Relaxed structures from a DFT study of the (32-54) twin boundary in WC-type MoP

They can include metastable forms and reference structures, such as a clean host or a free molecule. Learned potentials proposed many of the starting structures, and made any amorphous part.

The cleaved cell (48 Mo and 48 P atoms, net moment 1.9 μB), relaxed in r2SCAN:
96
Lattice="7.2103 0 0 -2.8073 8.0001 0 0 0 37.5728" pbc="T T F"
P 0.597 6.15 6.895
Mo 3.086 0.379 7.403
P 0.984 1.631 7.353
P 5.321 5.098 7.849
Mo 0.305 4.004 7.878
P 5.342 0.636 8.253
Mo -2.542 7.5 8.332
Mo 4.642 2.946 8.808
P 2.546 4.091 8.824
Mo 1.751 6.4 9.238
P -0.428 7.557 9.434
Mo 1.712 1.902 9.733
P -0.454 3.037 9.919
Mo -1.153 5.357 10.224
P 3.886 6.518 10.373
Mo 6.012 0.827 10.699
P 3.869 2.021 10.89
Mo 3.164 4.335 11.232
P 1.016 5.506 11.37
Mo 0.315 7.837 11.732
P 0.955 1.001 11.883
Mo 0.261 3.34 12.247
P 5.32 4.491 12.408
Mo 4.611 6.811 12.723
P 2.471 7.98 12.873
Mo 4.567 2.303 13.229
P 2.423 3.483 13.409
Mo 1.72 5.796 13.713
P -0.439 6.966 13.887
Mo 1.653 1.294 14.211
P -0.507 2.459 14.393
Mo -1.187 4.779 14.734
P 3.87 5.924 14.893
Mo 5.958 0.243 15.214
P 3.809 1.425 15.365
Mo 3.109 3.762 15.752
P 0.973 4.93 15.914
Mo 0.245 7.246 16.213
P 0.913 0.376 16.336
Mo 0.278 2.754 16.679
P 5.286 3.902 16.975
Mo 4.616 6.196 17.253
P 2.406 7.327 17.382
Mo 4.484 1.653 17.62
P 2.483 2.902 18.067
Mo 1.687 5.177 18.198
Mo 1.74 0.637 18.532
P -0.511 6.099 18.542
P -0.515 1.68 18.665
P 3.492 6.415 19.582
Mo 1.302 7.556 19.668
Mo 3.995 4.126 19.903
P 6.13 3.046 20.201
Mo 6.902 0.479 20.716
P -0.94 7.485 20.675
Mo -0.222 5.152 20.942
P 1.871 3.921 21.046
Mo 2.563 1.626 21.528
P 4.72 0.478 21.73
Mo 2.626 6.127 22.006
P 4.787 4.945 22.116
Mo 5.501 2.637 22.522
P 0.48 1.483 22.725
Mo -1.649 7.127 23.024
P 0.498 5.984 23.172
Mo 1.199 3.676 23.509
P 3.333 2.521 23.671
Mo 4.028 0.178 24.024
P 3.382 7.003 24.16
Mo 4.1 4.682 24.509
P -0.96 3.522 24.679
Mo -0.269 1.195 25.012
P 1.875 0.023 25.187
Mo -0.221 5.697 25.503
P 1.932 4.535 25.689
Mo 2.632 2.217 25.997
P 4.792 1.065 26.187
Mo 2.688 6.728 26.481
P 4.83 5.571 26.7
Mo 5.56 3.262 27.015
P 0.478 2.094 27.17
Mo -1.622 7.75 27.514
P 0.538 6.59 27.624
Mo 1.219 4.246 28.043
P 3.38 3.111 28.168
Mo 4.048 0.757 28.473
P 3.439 7.623 28.659
Mo 4.015 5.275 28.966
P -0.976 4.195 29.333
Mo -0.291 1.835 29.414
P 1.719 0.562 29.881
Mo 0.055 6.468 29.871
Mo 2.677 2.685 30.342
P 1.99 4.923 30.438
P 4.85 1.736 30.678
Mo 2.283 7.305 30.656

The cleaved cell (48 Mo and 48 P atoms, net moment 2.1 μB), relaxed in r2SCAN:
96
Lattice="7.2103 0 0 -2.8073 8.0001 0 0 0 37.5728" pbc="T T F"
P 0.889 1.639 6.909
Mo 3.093 0.645 7.024
P 5.379 5.105 7.383
Mo 0.293 3.933 7.456
P 5.376 0.623 7.773
Mo -2.526 7.486 7.893
Mo 4.627 2.931 8.342
P 2.544 4.163 8.273
Mo 1.804 6.442 8.83
P -0.373 7.513 8.931
Mo 1.738 1.885 9.26
P -0.45 3.033 9.453
Mo -1.124 5.365 9.779
P 3.918 6.516 9.934
Mo 6.043 0.828 10.239
P 3.885 2.016 10.427
Mo 3.186 4.321 10.761
P 1.052 5.508 10.918
Mo 0.342 7.825 11.268
P 0.992 0.999 11.414
Mo 0.291 3.341 11.789
P 5.339 4.482 11.944
Mo 4.647 6.809 12.266
P 2.502 7.974 12.416
Mo 4.595 2.294 12.767
P 2.451 3.477 12.941
Mo 1.749 5.79 13.258
P -0.403 6.959 13.428
Mo 1.686 1.287 13.75
P -0.476 2.448 13.929
Mo -1.157 4.77 14.268
P 3.902 5.92 14.433
Mo 5.989 0.237 14.756
P 3.84 1.417 14.904
Mo 3.139 3.756 15.287
P 1.003 4.922 15.456
Mo 0.277 7.239 15.752
P 0.947 0.368 15.874
Mo 0.308 2.746 16.215
P 5.316 3.896 16.509
Mo 4.644 6.19 16.793
P 2.436 7.321 16.928
Mo 4.516 1.648 17.157
P 2.514 2.896 17.604
Mo 1.716 5.17 17.739
Mo 1.771 0.632 18.071
P -0.48 6.096 18.08
P -0.483 1.67 18.203
P 3.523 6.41 19.123
Mo 1.333 7.548 19.211
Mo 4.027 4.119 19.442
P -1.049 3.038 19.739
P -0.91 7.482 20.216
Mo 6.932 0.475 20.255
Mo -0.195 5.147 20.478
P 1.901 3.919 20.583
Mo 2.593 1.623 21.069
P 4.749 0.474 21.271
Mo 2.658 6.123 21.546
P 4.817 4.939 21.654
Mo 5.531 2.632 22.059
P 0.507 1.481 22.267
Mo -1.625 7.121 22.561
P 0.524 5.985 22.705
Mo 1.226 3.677 23.04
P 3.359 2.515 23.21
Mo 4.056 0.173 23.566
P 3.407 6.997 23.707
Mo 4.134 4.675 24.045
P -0.929 3.519 24.215
Mo -0.244 1.185 24.554
P 1.901 0.022 24.724
Mo -0.188 5.7 25.042
P 1.962 4.528 25.216
Mo 2.665 2.212 25.539
P 4.806 1.052 25.736
Mo 2.7 6.709 26.023
P 4.869 5.563 26.227
Mo 5.58 3.24 26.542
P 0.511 2.074 26.71
Mo -1.568 7.748 27.058
P 0.549 6.565 27.204
Mo 1.257 4.245 27.557
P 3.421 3.117 27.721
Mo 4.059 0.734 28.032
P 3.443 7.643 28.146
Mo 4.141 5.294 28.534
P -0.935 4.065 28.798
Mo -0.247 1.787 28.97
P 1.849 0.585 29.37
Mo -0.197 6.301 29.454
Mo 2.689 2.765 29.888
P 1.94 5.093 29.859
P 4.871 1.652 30.241
Mo 2.791 7.332 30.326
P -2.26 6.473 30.663
